Relaxed surfaces of CsCuGeTe3 (P4cc)

Miller indices refer to the conventional cell with roughly a = 9.6 Å, c = 20.1 Å. A slab's termination, or an adsorbate's site, needn't be the most stable one. Unless it was free, the lattice is the bulk crystal's, which may come from another functional.

A (100) slab (16 Cs, 16 Cu, 16 Ge and 48 Te atoms), relaxed in r2SCAN with the first 48 atoms held:
96
Lattice="9.4322 0 0 0 20.484 0 0 0 33.6215" pbc="T T F"
Te 6.12 3.2 12.75
Te 3.312 13.442 12.75
Te 3.248 6.962 12.853
Te 6.185 17.204 12.853
Te 6.182 10.215 13.06
Te 3.25 20.457 13.06
Cu 5.969 5.136 14.261
Cu 3.463 15.378 14.261
Ge 4.716 1.746 14.375
Cs 0 2.195 14.375
Cs 0 8.196 14.375
Ge 4.716 8.447 14.375
Ge 4.716 11.988 14.375
Cs 0 12.436 14.375
Cs 0 18.438 14.375
Ge 4.716 18.689 14.375
Cu 3.463 5.136 14.488
Cu 5.969 15.378 14.488
Te 3.25 10.215 15.689
Te 6.182 20.457 15.689
Te 6.185 6.962 15.896
Te 3.248 17.204 15.896
Te 3.312 3.2 15.999
Te 6.12 13.442 15.999
Te 1.521 6.962 17.622
Te 8.118 10.215 17.625
Te 7.911 17.204 17.622
Te 1.315 20.457 17.625
Te 7.808 3.2 17.687
Te 1.625 13.442 17.687
Cu 9.319 5.136 17.838
Cu 0.113 15.378 17.838
Cs 4.716 1.034 19.091
Ge 0 1.746 19.091
Cs 4.716 5.369 19.091
Ge 0 8.447 19.091
Cs 4.716 11.276 19.091
Ge 0 11.988 19.091
Cs 4.716 15.611 19.091
Ge 0 18.689 19.091
Cu 0.113 5.136 20.343
Cu 9.319 15.378 20.343
Te 1.625 3.2 20.494
Te 7.808 13.442 20.494
Te 7.911 6.962 20.559
Te 1.315 10.215 20.556
Te 1.521 17.204 20.559
Te 8.118 20.457 20.556
Te 8.014 3.067 8.258
Te 1.441 7.009 8.25
Te 1.419 13.309 8.258
Te 7.991 17.251 8.25
Te 8.034 10.103 8.364
Te 1.399 20.345 8.364
Cu 9.425 5.053 8.532
Cu 0.007 15.295 8.532
Cs 4.924 0.878 9.645
Cs 4.508 11.12 9.645
Cs 4.758 5.394 9.665
Cs 4.675 15.636 9.665
Ge 0.127 1.677 9.771
Ge 9.369 8.367 9.816
Ge 9.305 11.919 9.771
Ge 0.063 18.609 9.816
Cu 0.23 5.068 11.015
Cu 9.202 15.31 11.015
Te 1.786 3.152 11.123
Te 7.646 13.394 11.123
Te 7.919 6.801 11.278
Te 1.223 10.184 11.263
Te 1.513 17.043 11.278
Te 8.209 20.426 11.263
Te 6.023 3.181 22.02
Te 3.409 13.423 22.02
Te 3.291 7.213 22.057
Te 6.141 17.455 22.057
Te 3 0.003 22.355
Te 6.432 10.245 22.355
Cu 3.376 5.219 23.491
Cu 5.888 5.162 23.47
Cu 3.544 15.404 23.47
Cu 6.056 15.461 23.491
Ge 4.477 1.821 23.615
Ge 4.873 8.525 23.643
Ge 4.956 12.063 23.615
Ge 4.559 18.767 23.643
Cs 9.229 2.278 23.774
Cs 0.203 12.52 23.774
Cs 0.114 8.062 23.897
Cs 9.318 18.304 23.897
Te 5.847 0.096 25.063
Te 3.167 3.409 25.135
Te 3.585 10.338 25.063
Te 6.265 13.651 25.135
Te 6.133 6.912 25.174
Te 3.299 17.154 25.174

A (110) slab (16 Cs, 16 Cu, 16 Ge and 48 Te atoms), relaxed in r2SCAN with the first 24 atoms held:
96
Lattice="13.3392 0 0 0 20.484 0 0 0 29.7192" pbc="T T F"
Cu 9.199 5.136 12.491
Cu 4.14 15.378 12.491
Te 9.898 10.215 13.491
Te 3.442 20.457 13.491
Te 3.297 6.962 13.639
Te 10.042 17.204 13.639
Te 10.161 3.2 13.666
Te 3.179 13.442 13.666
Cs 0 1.034 14.86
Cs 6.67 2.195 14.86
Cs 0 5.369 14.86
Cs 6.67 8.196 14.86
Cs 0 11.276 14.86
Cs 6.67 12.436 14.86
Cs 0 15.611 14.86
Cs 6.67 18.438 14.86
Te 3.179 3.2 16.053
Te 10.042 6.962 16.08
Te 10.161 13.442 16.053
Te 3.297 17.204 16.08
Te 3.442 10.215 16.228
Te 9.898 20.457 16.228
Cu 4.14 5.136 17.228
Cu 9.199 15.378 17.228
Cs 6.817 5.074 8.429
Cs 13.164 15.23 8.403
Cs 6.766 18.911 8.438
Cs 0.273 4.997 8.645
Te 10.068 3.066 9.297
Te 3.268 13.545 9.403
Te 9.991 17.187 9.379
Te 3.425 0.158 9.602
Te 9.512 10.21 9.57
Te 3.507 6.759 9.766
Cu 10.648 5.097 10.523
Cu 10.19 15.043 10.683
Cu 2.435 15.429 10.729
Te 1.321 10.23 11.33
Te 7.802 13.606 11.281
Te 11.951 13.374 11.431
Te 5.407 17.199 11.447
Te 1.162 17.409 11.434
Te 12.02 20.398 11.383
Ge 10.105 1.704 11.522
Te 5.639 3.317 11.492
Te 11.806 7.035 11.453
Ge 9.659 8.486 11.517
Te 5.292 10.356 11.496
Ge 3.24 12.033 11.472
Ge 9.81 11.966 11.491
Ge 10.049 18.662 11.497
Ge 3.348 18.775 11.474
Ge 3.472 1.882 11.623
Te 7.607 6.766 11.575
Ge 3.346 8.601 11.602
Te 8.09 20.472 11.605
Cu 2.527 5.349 11.741
Te 1.259 3.197 11.769
Cu 4.971 5.758 11.853
Cu 8.78 15.374 12.656
Cu 8.78 5.132 17.064
Cu 4.971 16 17.866
Te 1.259 13.439 17.95
Cu 2.527 15.591 17.978
Te 8.09 10.23 18.114
Ge 3.472 12.124 18.096
Te 7.607 17.008 18.144
Ge 3.346 18.843 18.117
Te 5.292 0.114 18.223
Ge 9.81 1.724 18.228
Ge 3.24 1.791 18.247
Ge 10.049 8.42 18.222
Ge 3.348 8.533 18.246
Ge 10.105 11.946 18.197
Te 5.639 13.559 18.227
Ge 9.659 18.728 18.203
Te 11.951 3.132 18.288
Te 5.407 6.957 18.273
Te 1.162 7.167 18.285
Te 12.02 10.156 18.336
Te 11.806 17.277 18.266
Te 7.802 3.364 18.438
Te 1.321 20.472 18.39
Cu 10.19 4.801 19.036
Cu 2.435 5.187 18.99
Cu 10.648 15.339 19.196
Te 3.507 17.001 19.953
Te 3.425 10.4 20.117
Te 9.512 20.452 20.149
Te 3.268 3.303 20.317
Te 9.991 6.945 20.34
Te 10.068 13.308 20.422
Cs 0.273 15.239 21.074
Cs 13.164 4.988 21.316
Cs 6.766 8.669 21.281
Cs 6.817 15.316 21.291

A (100) slab (16 Cs, 16 Cu, 16 Ge and 48 Te atoms), relaxed in r2SCAN with the first 56 atoms held:
96
Lattice="9.4322 0 0 0 20.484 0 0 0 35.2444" pbc="T T F"
Te 7.808 3.2 13.127
Te 1.521 6.962 13.062
Te 8.118 10.215 13.065
Te 1.625 13.442 13.127
Te 7.911 17.204 13.062
Te 1.315 20.457 13.065
Cu 9.319 5.136 13.278
Cu 0.113 15.378 13.278
Cs 4.716 1.034 14.531
Ge 0 1.746 14.531
Cs 4.716 5.369 14.531
Ge 0 8.447 14.531
Cs 4.716 11.276 14.531
Ge 0 11.988 14.531
Cs 4.716 15.611 14.531
Ge 0 18.689 14.531
Cu 0.113 5.136 15.783
Cu 9.319 15.378 15.783
Te 1.625 3.2 15.934
Te 7.808 13.442 15.934
Te 7.911 6.962 15.999
Te 1.315 10.215 15.996
Te 1.521 17.204 15.999
Te 8.118 20.457 15.996
Te 6.12 3.2 17.622
Te 3.312 13.442 17.622
Te 3.248 6.962 17.725
Te 6.185 17.204 17.725
Te 6.182 10.215 17.932
Te 3.25 20.457 17.932
Cu 5.969 5.136 19.133
Cu 3.463 15.378 19.133
Ge 4.716 1.746 19.247
Cs 0 2.195 19.247
Cs 0 8.196 19.247
Ge 4.716 8.447 19.247
Ge 4.716 11.988 19.247
Cs 0 12.436 19.247
Cs 0 18.438 19.247
Ge 4.716 18.689 19.247
Cu 3.463 5.136 19.36
Cu 5.969 15.378 19.36
Te 3.25 10.215 20.561
Te 6.182 20.457 20.561
Te 6.185 6.962 20.768
Te 3.248 17.204 20.768
Te 3.312 3.2 20.871
Te 6.12 13.442 20.871
Te 1.521 6.962 22.494
Te 8.118 10.215 22.497
Te 7.911 17.204 22.494
Te 1.315 20.457 22.497
Te 7.808 3.2 22.559
Te 1.625 13.442 22.559
Cu 9.319 5.136 22.71
Cu 0.113 15.378 22.71
Te 3.625 6.882 8.223
Te 6.058 17.06 8.41
Te 3.373 13.394 8.452
Te 3.392 20.441 8.53
Te 6.204 10.19 8.609
Ge 5.177 1.798 9.48
Cs 0.261 8.17 9.616
Cs 0.017 18.263 9.701
Cu 3.447 5.085 9.845
Cs 9.365 12.564 9.838
Cs 0.138 2.209 9.907
Ge 4.923 8.303 9.931
Ge 4.763 18.696 9.917
Ge 4.733 11.898 10.01
Cu 3.478 15.296 10.022
Cu 5.969 15.333 10.154
Te 6.325 20.421 11.139
Te 3.335 10.005 11.244
Te 3.596 3.143 11.343
Cu 5.454 4.791 11.295
Te 6.605 6.948 11.406
Te 3.213 17.279 11.467
Te 6.161 13.365 11.623
Cs 4.718 15.646 23.944
Ge 0.132 1.712 23.983
Ge 0.047 8.472 23.967
Cs 4.826 11.311 23.99
Ge 0.009 11.989 23.959
Ge 9.413 18.705 23.982
Cs 4.47 0.554 24.246
Cs 4.507 6.187 24.33
Te 6.712 3.374 25.112
Cu 9.4 15.366 25.199
Te 1.566 3.371 25.25
Cu 8.898 4.785 25.281
Te 8.11 0.055 25.367
Te 1.378 10.26 25.374
Te 8.006 7.095 25.492
Te 7.919 13.422 25.456
Te 1.471 17.281 25.51

A (210) slab (24 Cs, 24 Cu, 24 Ge and 72 Te atoms), relaxed in r2SCAN with the first 81 atoms held:
144
Lattice="20.484 0 0 0 21.0911 0 0 0 31.1438" pbc="T T F"
Ge 1.746 2.109 12.408
Ge 8.447 2.109 12.408
Ge 11.988 2.109 12.408
Ge 18.689 2.109 12.408
Te 13.442 8.965 12.436
Cs 2.195 12.655 12.408
Cs 8.196 12.655 12.408
Cs 12.436 12.655 12.408
Cs 18.438 12.655 12.408
Te 13.442 16.344 12.38
Te 6.962 9.07 12.5
Te 20.457 9.159 12.686
Te 13.442 4.19 12.937
Te 6.962 4.127 13.041
Te 20.457 3.94 13.131
Cu 15.378 2.771 13.478
Cu 5.136 2.568 13.579
Te 3.2 6.454 13.692
Te 17.204 6.442 13.813
Cu 15.378 9.506 13.856
Te 10.215 6.538 13.997
Cu 5.136 9.608 14.059
Te 10.215 1.589 14.307
Te 3.2 1.284 14.39
Te 17.204 1.405 14.402
Ge 1.746 8.436 14.517
Ge 8.447 8.436 14.517
Ge 11.988 8.436 14.517
Ge 18.689 8.436 14.517
Cs 1.034 18.982 14.517
Cs 5.369 18.982 14.517
Cs 11.276 18.982 14.517
Cs 15.611 18.982 14.517
Te 17.204 15.468 14.632
Te 3.2 15.589 14.644
Te 10.215 15.284 14.728
Cu 5.136 7.265 14.976
Te 10.215 10.335 15.038
Cu 15.378 7.367 15.179
Te 17.204 10.43 15.221
Te 3.2 10.418 15.343
Cu 5.136 14.305 15.455
Cu 15.378 14.102 15.557
Te 20.457 12.932 15.903
Te 6.962 12.746 15.993
Te 13.442 12.683 16.097
Te 20.457 7.713 16.349
Te 6.962 7.803 16.535
Cs 2.195 4.218 16.626
Cs 8.196 4.218 16.626
Cs 12.436 4.218 16.626
Cs 18.438 4.218 16.626
Te 13.442 7.907 16.598
Ge 1.746 14.764 16.626
Ge 8.447 14.764 16.626
Ge 11.988 14.764 16.626
Ge 18.689 14.764 16.626
Te 13.442 0.529 16.655
Te 6.962 0.633 16.718
Te 20.457 0.723 16.904
Te 13.442 16.845 17.155
Te 20.457 16.595 17.349
Te 6.962 16.781 17.26
Cu 15.378 15.425 17.696
Cu 5.136 15.223 17.798
Te 3.2 19.109 17.91
Te 17.204 19.097 18.031
Cu 15.378 1.07 18.074
Te 10.215 19.192 18.215
Cu 5.136 1.171 18.277
Te 10.215 14.243 18.525
Te 3.2 13.938 18.608
Te 17.204 14.06 18.62
Ge 1.746 0 18.736
Ge 8.447 0 18.736
Ge 11.988 0 18.736
Ge 18.689 0 18.736
Cs 1.034 10.546 18.736
Cs 5.369 10.546 18.736
Cs 11.276 10.546 18.736
Cs 15.611 10.546 18.736
Te 13.492 17.613 8.21
Cs 9.17 21.002 8.278
Cs 19.601 0.28 8.404
Cs 4.368 20.727 8.376
Cs 14.718 0.089 8.457
Te 0.167 17.495 8.483
Te 6.933 17.811 8.473
Te 3.253 14.868 9.507
Te 17.141 15.254 9.473
Cu 15.663 17.605 9.484
Te 10.304 15.157 9.597
Te 3.122 2.718 10.328
Ge 8.551 17.001 10.293
Ge 12.1 17.001 10.255
Ge 18.794 17.07 10.301
Te 17.126 2.526 10.408
Ge 1.841 16.813 10.411
Cu 5.472 17.946 10.542
Te 10.236 2.813 10.587
Te 17.28 19.152 10.683
Cu 5.11 15.531 10.933
Te 10.313 18.825 10.97
Cu 15.489 15.799 11.191
Cu 5.09 1.597 11.305
Te 3.225 18.824 11.268
Te 7.036 0.09 11.525
Cu 15.627 1.045 11.779
Te 20.45 0.221 11.888
Te 13.37 21.044 11.891
Te 20.448 16.16 12.183
Te 7.001 16.321 12.284
Te 17.378 7.292 18.53
Te 10.07 6.952 18.779
Te 3.209 7.279 18.818
Cu 15.228 6.229 18.994
Cu 5.147 19.911 19.157
Cu 15.269 19.916 19.261
Te 10.216 1.864 19.376
Te 17.208 1.999 19.484
Te 3.185 1.987 19.554
Te 0.021 4.612 19.833
Cu 5.412 6.517 19.756
Te 6.77 4.369 19.967
Te 13.62 4.654 20.018
Ge 18.642 6.359 20.604
Te 20.462 20.403 20.56
Ge 8.432 6.18 20.714
Ge 11.898 6.503 20.656
Te 13.366 20.286 20.746
Te 6.956 20.416 20.745
Ge 1.747 6.399 20.759
Cs 8.558 16.988 20.761
Cu 15.082 6.45 21.479
Te 6.857 8.111 21.464
Te 20.376 8.102 21.539
Te 13.445 8.392 21.453
Cu 4.997 6.665 22.189
Cs 14.796 2.256 22.476
Te 10.28 5.598 22.485
Cs 5.321 2.329 22.64
Te 17.18 5.577 22.564
Cs 19.814 2.576 22.715
Te 2.95 5.529 22.875

A (201) slab (24 Cs, 24 Cu, 24 Ge and 72 Te atoms), relaxed in r2SCAN with the first 98 atoms held:
144
Lattice="9.4322 0 0 0 42.0397 0 0 0 34.026" pbc="T T F"
Cu 3.463 12.895 12.395
Te 3.25 18.115 12.364
Te 3.25 7.544 12.628
Cu 5.969 12.845 12.616
Cs 4.716 34.117 12.558
Te 6.12 21.328 12.786
Te 1.315 28.53 12.776
Te 7.808 0.259 13.001
Cs 0 15.851 13.192
Ge 4.716 16.096 13.248
Ge 0 37.116 13.248
Te 7.808 31.688 13.439
Cu 9.319 2.112 13.583
Te 6.12 10.618 13.654
Te 3.248 24.972 13.73
Cu 9.319 33.609 13.726
Te 1.521 3.94 13.782
Cs 4.716 39.873 13.883
Ge 4.716 19.547 14.043
Ge 0 40.567 14.043
Cs 0 19.984 14.143
Te 1.521 35.34 14.346
Te 3.248 14.308 14.398
Te 8.118 7.109 14.515
Cu 5.969 22.876 14.693
Te 6.182 28.095 14.662
Cs 4.716 2.058 14.856
Te 6.182 17.525 14.926
Cu 3.463 22.825 14.914
Te 3.312 31.309 15.084
Te 8.118 38.511 15.073
Te 1.625 10.24 15.299
Ge 0 5.057 15.546
Cs 0 25.832 15.49
Ge 4.716 26.077 15.546
Te 1.625 41.669 15.737
Cu 0.113 12.093 15.881
Cu 0.113 1.55 16.024
Te 3.312 20.599 15.952
Te 6.185 34.952 16.028
Te 7.911 13.921 16.08
Cs 4.716 7.814 16.181
Ge 0 8.508 16.341
Ge 4.716 29.528 16.341
Cs 0 29.965 16.441
Te 7.911 3.281 16.644
Te 6.185 24.289 16.696
Te 1.315 17.09 16.813
Cu 3.463 32.857 16.991
Te 3.25 38.076 16.96
Cs 4.716 12.039 17.154
Te 3.25 27.506 17.224
Cu 5.969 32.806 17.212
Te 1.315 6.452 17.371
Te 6.12 41.29 17.382
Te 7.808 20.221 17.597
Ge 0 15.038 17.844
Cs 0 35.813 17.788
Ge 4.716 36.058 17.844
Te 7.808 9.61 18.035
Cu 9.319 22.074 18.179
Te 3.248 2.894 18.326
Cu 9.319 11.531 18.322
Te 6.12 30.58 18.25
Te 1.521 23.902 18.378
Cs 4.716 17.795 18.479
Ge 0 18.489 18.639
Ge 4.716 39.508 18.639
Cs 0 39.946 18.739
Te 1.521 13.262 18.942
Te 3.248 34.27 18.994
Te 8.118 27.071 19.111
Cu 5.969 0.798 19.289
Te 6.182 6.017 19.258
Cu 3.463 0.747 19.51
Cs 4.716 22.02 19.452
Te 6.182 37.486 19.522
Te 3.312 9.231 19.68
Te 8.118 16.433 19.669
Te 1.625 30.201 19.895
Cs 0 3.754 20.086
Ge 4.716 3.999 20.142
Ge 0 25.019 20.142
Te 1.625 19.591 20.333
Cu 0.113 32.055 20.477
Te 3.312 40.561 20.548
Te 6.185 12.874 20.624
Cu 0.113 21.512 20.62
Te 7.911 33.882 20.676
Cs 4.716 27.776 20.777
Ge 4.716 7.45 20.937
Ge 0 28.469 20.937
Cs 0 7.887 21.037
Te 7.911 23.243 21.24
Te 6.185 2.211 21.292
Te 1.315 37.052 21.409
Cu 3.463 10.779 21.587
Te 3.25 15.998 21.556
Te 6.008 1.17 8.627
Te 3.568 4.823 9.26
Cs 8.697 40.642 9.524
Te 5.068 39.269 10.013
Ge 4.613 41.676 10.003
Cu 5.505 3.138 10.072
Te 6.139 8.162 10.057
Te 3.353 11.362 10.479
Te 1.574 32.271 10.62
Cs 0.076 5.752 10.725
Cu 3.114 2.911 10.757
Ge 4.856 6.114 11.102
Cu 0.2 34.202 11.307
Te 6.106 14.983 11.406
Te 8.034 36.057 11.367
Te 2.768 0.598 11.488
Cs 4.647 29.667 11.557
Ge 4.684 9.591 11.755
Cs 9.416 10.108 11.861
Te 6.355 4.297 12.148
Ge 0.427 30.747 12.26
Te 1.371 39.131 12.295
Cu 5.991 10.624 21.57
Cs 4.708 32.106 21.798
Te 3.309 5.416 21.855
Ge 4.187 13.776 21.923
Te 1.262 26.411 21.974
Te 7.828 40.233 22.283
Ge 9.421 35.01 22.449
Cs 0.004 14.145 22.51
Te 1.751 1.742 22.653
Te 7.853 29.518 22.671
Te 6.054 8.536 22.825
Cu 0.072 41.98 22.771
Cu 9.304 31.484 22.893
Cs 4.68 37.803 23.094
Ge 0.021 38.459 23.255
Te 3.139 12.19 23.567
Te 1.407 33.24 23.64
Te 8.575 5.146 23.792
Ge 0.025 2.917 24.147
Te 8.145 36.413 24.259
Cs 4.937 0.379 24.364
Te 1.65 39.443 24.987
Cu 0.366 41.505 25.21
Te 8.542 1.42 25.956
